Relaxed point defects in Ta2Ge (Pnma)

Each is one defect in a periodic cell, named by the atoms that it adds and removes. Nearby atoms may have rearranged, and its site needn't be the most stable one. Unless it was free, the lattice is the bulk crystal's, which may come from another functional.

One interstitial Cl atom (ClGe24Ta48), relaxed in r2SCAN with the lattice free:
73
Lattice="-6.8295 0 8.5243 -6.8472 10.5526 -0.0143 -13.7296 21.1053 -17.106" pbc="T T T"
Ge -15.465 23.778 -15.874
Ta -16.873 25.555 -14.312
Ge -19 27.234 -14.197
Ta -14.736 20.249 -13.382
Ta -12.896 18.476 -12.264
Ta -19.597 25.547 -12.303
Ge -22.359 29.029 -11.682
Ge -15.437 22.015 -11.643
Ta -24.312 30.82 -11.454
Ta -17.448 23.781 -11.421
Ta -14.049 20.238 -10.054
Ta -20.896 27.268 -10.069
Ta -20.887 23.748 -10.046
Ge -18.83 22.031 -9.821
Ge -12.056 18.476 -9.696
Ge -18.915 25.469 -9.74
Ta -16.181 18.476 -9.181
Ta -16.183 22.034 -9.144
Ta -18.076 20.265 -8.104
Ta -11.25 16.684 -8.001
Ta -18.102 23.731 -8.019
Ge -15.354 16.663 -7.446
Ge -15.354 20.29 -7.446
Ge -8.6 13.175 -7.321
Ta -20.299 22.027 -7.175
Ta -13.389 14.933 -7.099
Ta -13.407 18.476 -7.114
Ta -16.81 18.476 -6.255
Ta -10.008 11.398 -5.759
Ta -9.994 14.937 -5.715
Ge -18.982 20.271 -5.659
Ge -12 13.177 -5.489
Ge -12.02 16.7 -5.52
Ta -21.51 23.767 -4.858
Ta -7.855 9.629 -4.836
Ta -14.702 16.772 -4.85
Cl -17.447 18.476 -4.012
Ta -5.835 7.924 -3.772
Ta -12.76 14.953 -3.762
Ta -19.58 21.958 -3.764
Ge -8.545 11.425 -3.075
Ge -15.392 14.975 -3.089
Ta -10.583 13.172 -2.868
Ge -15.11 18.476 -2.849
Ta -10.547 9.802 -2.583
Ta -17.394 16.599 -2.597
Ta -14.022 13.205 -1.493
Ta -7.101 9.741 -1.334
Ge -11.965 14.922 -1.268
Ta -13.948 16.66 -1.349
Ge -12.05 11.484 -1.187
Ta -9.342 7.924 -0.494
Ta -9.316 11.476 -0.532
Ta -16.163 14.925 -0.547
Ta -4.364 6.136 0.464
Ta -11.232 9.717 0.537
Ta -11.238 13.222 0.534
Ge -8.582 6.145 1.207
Ge -8.582 9.703 1.207
Ta -6.587 7.924 1.325
Ta -6.587 4.373 1.393
Ta -13.371 11.467 1.44
Ta -3.13 0.911 2.838
Ta -9.987 7.924 2.792
Ge -12.003 9.701 3.019
Ge -5.135 2.671 3.064
Ta -7.853 6.151 3.71
Ta -14.645 13.186 3.695
Ta -12.742 11.447 4.777
Ge -8.554 4.385 5.448
Ta -10.583 6.133 5.652
Ge -11.95 7.924 7.27
Ta -9.301 4.366 7.947
